Relaxed structures from a DFT study of interstitial C at the 30° Shockley partial in Si (Fd-3m)

They can include metastable forms and reference structures, such as a clean host or a free molecule. Learned potentials proposed many of the starting structures, and made any amorphous part.

The defect in the perfect supercell (CSi576, charge -1, net moment 1 μB), relaxed in r2SCAN:
577
Lattice="20.0042 -18.8602 0 20.0042 18.8602 0 0 0 15.3993" pbc="T T T"
Si 11.105 -10.205 0.001
Si 13.335 -9.437 -0.001
Si 13.337 -7.079 -0.001
Si 20.003 -7.087 -0.001
Si 8.891 -6.281 0
Si 15.56 -6.294 -0.001
Si 22.226 -6.297 -0.001
Si 35.626 -4.004 0.038
Si 8.894 -3.925 0
Si 15.56 -3.936 0
Si 22.228 -3.938 -0.001
Si 17.782 -3.15 0
Si 4.455 -3.143 0.001
Si 11.117 -3.143 0
Si 24.45 -3.148 0
Si 4.458 -0.786 0.003
Si 11.115 -0.785 0
Si 17.777 -0.792 0
Si 24.433 -0.79 0.001
Si 31.003 -0.761 0.04
Si 37.888 -0.826 0.048
Si 0.068 -0.015 0.026
Si 6.676 0.004 0.001
Si 13.336 0 0
Si 19.998 -0.007 0
Si 26.648 0.003 0.005
Si 6.668 2.362 0
Si 13.334 2.358 0
Si 19.998 2.351 0
Si 26.654 2.36 0.003
Si 8.89 3.148 0
Si 15.555 3.143 0
Si 22.219 3.139 0.001
Si 28.873 3.154 0.006
Si 8.893 5.507 -0.001
Si 15.557 5.501 0
Si 22.223 5.496 0
Si 28.881 5.51 0.002
Si 11.114 6.295 -0.001
Si 17.782 6.279 0.001
Si 24.444 6.286 0
Si 31.101 6.303 0.004
Si 17.787 8.634 0.003
Si 24.448 8.643 0
Si 20.009 9.422 0.001
Si 26.669 9.433 0
Si 20.014 11.778 0.001
Si 26.674 11.79 0
Si 15.596 12.521 0.025
Si 22.234 12.57 0.001
Si 22.24 14.927 0.001
Si 17.829 15.681 0.033
Si 33.139 0.145 0.142
Si 33.259 2.461 0.057
Si 18.883 -15.735 1.917
Si 18.886 -13.376 1.92
Si 25.56 -13.358 1.923
Si 14.442 -12.591 1.918
Si 21.109 -12.584 1.922
Si 14.447 -10.231 1.921
Si 21.115 -10.226 1.923
Si 27.788 -10.211 1.923
Si 9.997 -9.421 1.927
Si 16.669 -9.444 1.921
Si 23.338 -9.435 1.923
Si 30.011 -9.421 1.923
Si 10.002 -7.066 1.925
Si 16.671 -7.085 1.923
Si 23.343 -7.078 1.923
Si 30.016 -7.062 1.921
Si 12.227 -6.289 1.924
Si 18.893 -6.297 1.924
Si 25.567 -6.287 1.922
Si 32.24 -6.274 1.919
Si 5.564 -3.927 1.926
Si 12.229 -3.932 1.924
Si 18.893 -3.939 1.924
Si 25.569 -3.929 1.922
Si 32.237 -3.914 1.917
Si 21.115 -3.152 1.924
Si 7.784 -3.137 1.925
Si 14.45 -3.147 1.924
Si 27.793 -3.137 1.919
Si 34.463 -3.142 1.898
Si 1.154 -0.797 1.947
Si 7.785 -0.78 1.926
Si 14.446 -0.789 1.924
Si 21.106 -0.795 1.925
Si 27.732 -0.78 1.946
Si 34.443 -0.78 1.884
Si 3.362 -0.003 1.939
Si 10.007 0.003 1.926
Si 16.666 -0.004 1.923
Si 23.325 -0.005 1.927
Si 36.677 -0.011 1.899
Si 36.661 2.344 1.917
Si 3.33 2.354 1.923
Si 10.002 2.361 1.925
Si 16.665 2.354 1.925
Si 23.327 2.352 1.926
Si 29.973 2.377 1.94
Si 5.553 3.145 1.924
Si 12.223 3.147 1.925
Si 18.887 3.137 1.925
Si 25.546 3.144 1.928
Si 12.224 5.505 1.924
Si 18.891 5.493 1.926
Si 25.552 5.501 1.926
Si 7.778 6.291 1.924
Si 14.446 6.291 1.924
Si 21.112 6.281 1.925
Si 27.773 6.293 1.927
Si 14.451 8.65 1.924
Si 21.117 8.638 1.926
Si 27.78 8.649 1.926
Si 16.683 9.407 1.938
Si 23.338 9.429 1.925
Si 16.695 11.754 1.946
Si 23.343 11.785 1.926
Si 18.914 12.551 1.937
Si 25.564 12.576 1.925
Si 18.93 14.903 1.944
Si 21.142 15.706 1.936
Si 29.933 0.019 1.962
Si 32.175 3.217 1.973
Si 32.2 5.554 1.951
Si 19.997 -16.511 3.846
Si 22.221 -15.723 3.849
Si 15.551 -13.37 3.848
Si 22.223 -13.366 3.849
Si 17.777 -12.586 3.847
Si 24.446 -12.576 3.849
Si 17.78 -10.228 3.848
Si 24.451 -10.218 3.849
Si 13.336 -9.436 3.848
Si 20.003 -9.44 3.849
Si 26.674 -9.429 3.849
Si 13.338 -7.078 3.849
Si 20.006 -7.082 3.849
Si 26.678 -7.071 3.849
Si 8.891 -6.276 3.847
Si 15.561 -6.295 3.849
Si 22.229 -6.294 3.849
Si 28.901 -6.281 3.848
Si 8.896 -3.921 3.848
Si 15.561 -3.937 3.849
Si 22.229 -3.937 3.849
Si 28.899 -3.923 3.848
Si 35.564 -3.917 3.839
Si 17.782 -3.151 3.85
Si 11.12 -3.143 3.849
Si 24.451 -3.147 3.849
Si 31.122 -3.135 3.846
Si 11.119 -0.785 3.849
Si 17.773 -0.793 3.848
Si 31.108 -0.777 3.846
Si 37.775 -0.792 3.84
Si 13.339 0 3.849
Si 19.993 -0.009 3.847
Si 33.339 0.001 3.83
Si 19.996 2.347 3.848
Si 6.668 2.361 3.85
Si 13.334 2.358 3.85
Si 33.325 2.364 3.847
Si 8.89 3.147 3.85
Si 15.555 3.143 3.85
Si 22.215 3.137 3.849
Si 35.554 3.133 3.846
Si 8.891 5.505 3.849
Si 15.557 5.501 3.85
Si 22.221 5.494 3.848
Si 11.113 6.293 3.849
Si 24.441 6.287 3.848
Si 24.449 8.643 3.848
Si 11.116 8.651 3.849
Si 13.339 9.438 3.849
Si 26.669 9.436 3.848
Si 13.341 11.797 3.847
Si 26.676 11.792 3.848
Si 15.566 12.58 3.846
Si 17.79 15.71 3.845
Si 20.001 18.851 3.846
Si 11.102 -10.191 3.861
Si 4.46 -3.143 3.855
Si 4.465 -0.786 3.861
Si 24.423 -0.79 3.859
Si 6.682 0.004 3.856
Si 26.635 0.003 3.867
Si 26.65 2.361 3.857
Si 28.868 3.156 3.86
Si 28.88 5.513 3.856
Si 17.783 6.273 3.856
Si 31.096 6.321 3.87
Si 17.789 8.627 3.86
Si 20.01 9.417 3.856
Si 20.018 11.772 3.859
Si 22.238 12.567 3.855
Si 22.246 14.924 3.859
Si 18.886 -15.728 5.775
Si 18.887 -13.37 5.775
Si 25.559 -13.359 5.775
Si 14.442 -12.58 5.775
Si 21.111 -12.582 5.775
Si 14.445 -10.223 5.775
Si 21.115 -10.224 5.775
Si 27.786 -10.213 5.775
Si 9.989 -9.401 5.775
Si 16.669 -9.441 5.775
Si 23.338 -9.435 5.775
Si 9.998 -7.052 5.775
Si 16.671 -7.082 5.775
Si 23.341 -7.077 5.775
Si 30.011 -7.066 5.775
Si 12.228 -6.289 5.775
Si 18.894 -6.296 5.775
Si 25.564 -6.288 5.775
Si 32.234 -6.278 5.775
Si 5.573 -3.929 5.775
Si 12.229 -3.931 5.775
Si 18.893 -3.938 5.775
Si 25.563 -3.93 5.775
Si 32.233 -3.919 5.775
Si 21.115 -3.152 5.775
Si 7.791 -3.138 5.775
Si 14.451 -3.148 5.775
Si 27.785 -3.141 5.775
Si 34.458 -3.137 5.774
Si 1.107 -0.789 5.775
Si 7.797 -0.781 5.775
Si 14.447 -0.789 5.775
Si 21.094 -0.795 5.775
Si 27.773 -0.783 5.775
Si 34.439 -0.776 5.774
Si 3.334 -0.002 5.775
Si 10.014 0.003 5.775
Si 16.667 -0.005 5.775
Si 23.307 -0.005 5.775
Si 30 0.005 5.774
Si 36.671 -0.009 5.775
Si 36.664 2.349 5.775
Si 3.331 2.355 5.775
Si 10.003 2.361 5.775
Si 16.665 2.353 5.775
Si 23.32 2.353 5.775
Si 29.993 2.363 5.774
Si 5.554 3.143 5.775
Si 12.224 3.147 5.775
Si 18.889 3.129 5.775
Si 25.537 3.148 5.775
Si 32.218 3.145 5.775
Si 12.224 5.505 5.775
Si 18.894 5.483 5.775
Si 25.547 5.505 5.774
Si 32.218 5.507 5.774
Si 7.778 6.289 5.775
Si 14.447 6.29 5.775
Si 21.114 6.275 5.775
Si 27.767 6.3 5.774
Si 14.449 8.649 5.775
Si 21.123 8.629 5.775
Si 27.777 8.655 5.775
Si 10.005 9.436 5.775
Si 16.673 9.431 5.775
Si 23.342 9.424 5.775
Si 16.672 11.793 5.775
Si 23.35 11.781 5.775
Si 18.899 12.57 5.775
Si 25.569 12.574 5.775
Si 18.896 14.929 5.775
Si 21.121 15.713 5.775
Si 19.997 -16.511 7.703
Si 22.221 -15.723 7.701
Si 15.552 -13.37 7.701
Si 22.223 -13.366 7.701
Si 17.777 -12.586 7.702
Si 24.446 -12.576 7.701
Si 11.102 -10.191 7.689
Si 17.78 -10.228 7.701
Si 24.451 -10.218 7.7
Si 13.336 -9.436 7.702
Si 20.003 -9.44 7.701
Si 26.674 -9.429 7.701
Si 13.338 -7.078 7.701
Si 20.006 -7.082 7.701
Si 26.678 -7.071 7.701
Si 8.891 -6.276 7.703
Si 15.561 -6.295 7.701
Si 22.229 -6.294 7.701
Si 28.901 -6.281 7.702
Si 8.896 -3.921 7.702
Si 15.56 -3.937 7.7
Si 22.229 -3.937 7.701
Si 28.899 -3.923 7.701
Si 35.564 -3.917 7.71
Si 17.782 -3.151 7.7
Si 4.46 -3.143 7.694
Si 11.12 -3.143 7.701
Si 24.451 -3.147 7.701
Si 31.122 -3.135 7.704
Si 4.465 -0.786 7.689
Si 11.119 -0.785 7.701
Si 17.773 -0.793 7.701
Si 24.423 -0.79 7.691
Si 31.108 -0.777 7.703
Si 37.775 -0.792 7.71
Si 6.682 0.004 7.694
Si 13.339 0 7.701
Si 19.993 -0.009 7.703
Si 26.635 0.003 7.683
Si 33.339 0.001 7.719
Si 19.996 2.347 7.701
Si 6.668 2.361 7.7
Si 13.334 2.358 7.7
Si 26.65 2.361 7.693
Si 33.325 2.364 7.702
Si 8.89 3.147 7.7
Si 15.555 3.143 7.7
Si 22.215 3.137 7.701
Si 35.554 3.133 7.704
Si 28.868 3.156 7.689
Si 8.891 5.505 7.7
Si 15.557 5.501 7.7
Si 22.222 5.494 7.701
Si 28.88 5.513 7.693
Si 11.113 6.293 7.7
Si 17.783 6.273 7.694
Si 24.441 6.287 7.701
Si 31.096 6.321 7.68
Si 17.789 8.627 7.689
Si 24.449 8.643 7.701
Si 11.116 8.651 7.701
Si 13.339 9.438 7.701
Si 20.011 9.417 7.694
Si 26.669 9.436 7.701
Si 13.341 11.797 7.702
Si 20.018 11.772 7.69
Si 26.676 11.792 7.701
Si 15.566 12.58 7.703
Si 22.238 12.567 7.694
Si 22.245 14.924 7.691
Si 17.79 15.71 7.704
Si 20.001 18.851 7.703
Si 18.883 -15.735 9.632
Si 18.885 -13.377 9.629
Si 25.559 -13.358 9.626
Si 14.442 -12.591 9.631
Si 21.109 -12.584 9.627
Si 14.447 -10.231 9.628
Si 21.114 -10.226 9.626
Si 27.788 -10.211 9.626
Si 9.997 -9.421 9.623
Si 16.669 -9.444 9.628
Si 23.338 -9.435 9.627
Si 30.011 -9.421 9.627
Si 10.002 -7.066 9.625
Si 16.671 -7.085 9.626
Si 23.343 -7.078 9.627
Si 30.016 -7.062 9.628
Si 12.227 -6.289 9.625
Si 18.893 -6.297 9.626
Si 25.567 -6.287 9.628
Si 32.24 -6.273 9.63
Si 5.564 -3.927 9.624
Si 12.229 -3.932 9.626
Si 18.893 -3.939 9.626
Si 25.569 -3.929 9.628
Si 32.237 -3.914 9.632
Si 21.115 -3.152 9.626
Si 7.784 -3.137 9.625
Si 14.45 -3.147 9.625
Si 27.793 -3.137 9.63
Si 1.153 -0.797 9.602
Si 7.785 -0.78 9.624
Si 14.446 -0.789 9.626
Si 21.107 -0.795 9.625
Si 27.732 -0.78 9.603
Si 3.362 -0.003 9.611
Si 10.007 0.003 9.624
Si 16.666 -0.004 9.626
Si 23.325 -0.005 9.623
Si 29.933 0.019 9.587
Si 36.677 -0.011 9.65
Si 36.661 2.344 9.633
Si 3.33 2.354 9.627
Si 10.002 2.361 9.625
Si 16.665 2.354 9.625
Si 23.327 2.352 9.624
Si 29.973 2.377 9.609
Si 5.553 3.145 9.626
Si 12.223 3.147 9.625
Si 18.887 3.137 9.625
Si 25.546 3.144 9.622
Si 32.175 3.217 9.576
Si 12.224 5.505 9.626
Si 18.891 5.493 9.623
Si 25.553 5.501 9.623
Si 32.2 5.553 9.598
Si 7.778 6.291 9.626
Si 14.446 6.291 9.625
Si 21.112 6.281 9.624
Si 27.773 6.293 9.621
Si 14.451 8.65 9.626
Si 21.117 8.638 9.623
Si 27.779 8.65 9.624
Si 16.683 9.407 9.611
Si 23.338 9.429 9.624
Si 16.695 11.754 9.603
Si 23.343 11.785 9.623
Si 18.914 12.551 9.612
Si 25.564 12.576 9.624
Si 18.929 14.903 9.606
Si 21.142 15.706 9.613
Si 34.463 -3.142 9.651
Si 34.442 -0.78 9.664
Si 33.138 0.144 11.407
Si 11.105 -10.205 11.549
Si 8.891 -6.281 11.549
Si 35.626 -4.004 11.511
Si 8.894 -3.925 11.549
Si 4.455 -3.143 11.549
Si 11.117 -3.143 11.55
Si 4.458 -0.786 11.546
Si 11.115 -0.785 11.55
Si 24.433 -0.79 11.548
Si 31.003 -0.761 11.509
Si 37.887 -0.826 11.502
Si 0.067 -0.015 11.524
Si 6.676 0.004 11.549
Si 19.998 -0.007 11.55
Si 26.649 0.003 11.545
Si 13.334 2.358 11.55
Si 19.998 2.351 11.549
Si 26.654 2.36 11.547
Si 33.259 2.46 11.492
Si 15.555 3.143 11.55
Si 22.219 3.139 11.549
Si 28.872 3.154 11.543
Si 15.557 5.501 11.549
Si 22.223 5.496 11.549
Si 28.881 5.51 11.546
Si 17.782 6.279 11.548
Si 24.444 6.286 11.549
Si 31.102 6.303 11.545
Si 17.787 8.634 11.546
Si 24.448 8.643 11.549
Si 20.009 9.422 11.549
Si 26.669 9.433 11.549
Si 20.014 11.778 11.548
Si 26.674 11.79 11.549
Si 15.596 12.521 11.525
Si 22.234 12.57 11.549
Si 22.24 14.927 11.548
Si 17.829 15.681 11.517
Si 19.993 -16.524 11.558
Si 22.214 -15.726 11.553
Si 15.548 -13.406 11.559
Si 22.222 -13.369 11.553
Si 17.767 -12.605 11.557
Si 24.445 -12.575 11.552
Si 17.776 -10.242 11.553
Si 24.453 -10.217 11.552
Si 13.335 -9.437 11.55
Si 19.998 -9.448 11.552
Si 26.677 -9.423 11.552
Si 13.337 -7.079 11.55
Si 20.003 -7.087 11.551
Si 26.687 -7.065 11.553
Si 15.56 -6.294 11.55
Si 22.226 -6.297 11.551
Si 28.912 -6.268 11.555
Si 15.56 -3.936 11.55
Si 22.228 -3.938 11.55
Si 28.924 -3.91 11.558
Si 17.782 -3.15 11.55
Si 24.45 -3.148 11.55
Si 31.152 -3.11 11.566
Si 17.777 -0.792 11.55
Si 13.336 0 11.55
Si 6.668 2.362 11.55
Si 8.89 3.148 11.55
Si 35.529 3.084 11.565
Si 8.893 5.507 11.55
Si 11.114 6.295 11.551
Si 11.121 8.654 11.551
Si 13.341 9.443 11.553
Si 13.355 11.803 11.553
Si 18.796 -15.83 13.474
Si 18.856 -13.444 13.474
Si 25.568 -13.35 13.475
Si 14.438 -12.591 13.474
Si 21.081 -12.617 13.474
Si 14.444 -10.231 13.474
Si 21.102 -10.249 13.474
Si 27.806 -10.191 13.475
Si 9.996 -9.421 13.474
Si 16.667 -9.444 13.474
Si 23.327 -9.447 13.475
Si 30.033 -9.386 13.474
Si 10 -7.066 13.474
Si 16.67 -7.085 13.474
Si 23.337 -7.086 13.474
Si 30.066 -7.013 13.474
Si 12.226 -6.289 13.474
Si 18.892 -6.297 13.475
Si 25.561 -6.291 13.474
Si 32.301 -6.176 13.474
Si 5.564 -3.928 13.474
Si 12.227 -3.932 13.475
Si 18.893 -3.939 13.475
Si 25.565 -3.932 13.475
Si 32.396 -3.775 13.474
Si 21.115 -3.151 13.475
Si 7.784 -3.139 13.475
Si 14.449 -3.147 13.475
Si 27.787 -3.137 13.475
Si 34.743 -3.114 13.474
C 35.323 -1.411 13.476
Si 1.138 -0.794 13.474
Si 7.784 -0.782 13.475
Si 14.446 -0.789 13.475
Si 21.107 -0.793 13.474
Si 27.752 -0.779 13.474
Si 36.762 -0.324 13.475
Si 34.047 -0.194 13.474
Si 3.352 -0.002 13.474
Si 10.005 0.002 13.475
Si 16.667 -0.004 13.475
Si 23.325 -0.004 13.475
Si 29.96 0.022 13.474
Si 36.549 2.111 13.474
Si 3.334 2.357 13.475
Si 10.001 2.36 13.475
Si 16.666 2.355 13.475
Si 23.328 2.354 13.474
Si 29.974 2.376 13.474
Si 12.223 3.146 13.475
Si 18.889 3.137 13.475
Si 25.548 3.144 13.474
Si 5.557 3.15 13.475
Si 32.19 3.17 13.474
Si 12.225 5.504 13.475
Si 18.892 5.494 13.474
Si 25.553 5.502 13.474
Si 32.207 5.519 13.474
Si 7.788 6.305 13.475
Si 14.447 6.29 13.474
Si 21.114 6.281 13.474
Si 27.774 6.292 13.474
Si 14.452 8.648 13.474
Si 21.118 8.637 13.474
Si 27.779 8.649 13.474
Si 16.681 9.418 13.474
Si 23.339 9.428 13.474
Si 16.689 11.768 13.474
Si 23.343 11.785 13.474
Si 18.907 12.565 13.474
Si 25.564 12.575 13.474
Si 18.911 14.92 13.474
Si 21.13 15.709 13.475
Si 19.993 -16.524 15.391
Si 22.214 -15.725 15.396
Si 15.548 -13.406 15.39
Si 22.222 -13.369 15.396
Si 17.767 -12.605 15.392
Si 24.445 -12.575 15.397
Si 17.776 -10.242 15.395
Si 24.453 -10.217 15.397
Si 19.998 -9.447 15.397
Si 26.677 -9.423 15.397
Si 26.687 -7.065 15.396
Si 28.912 -6.268 15.394
Si 28.924 -3.91 15.39
Si 31.152 -3.11 15.383
Si 35.529 3.085 15.384
Si 11.121 8.654 15.397
Si 13.341 9.443 15.396
Si 13.355 11.803 15.395
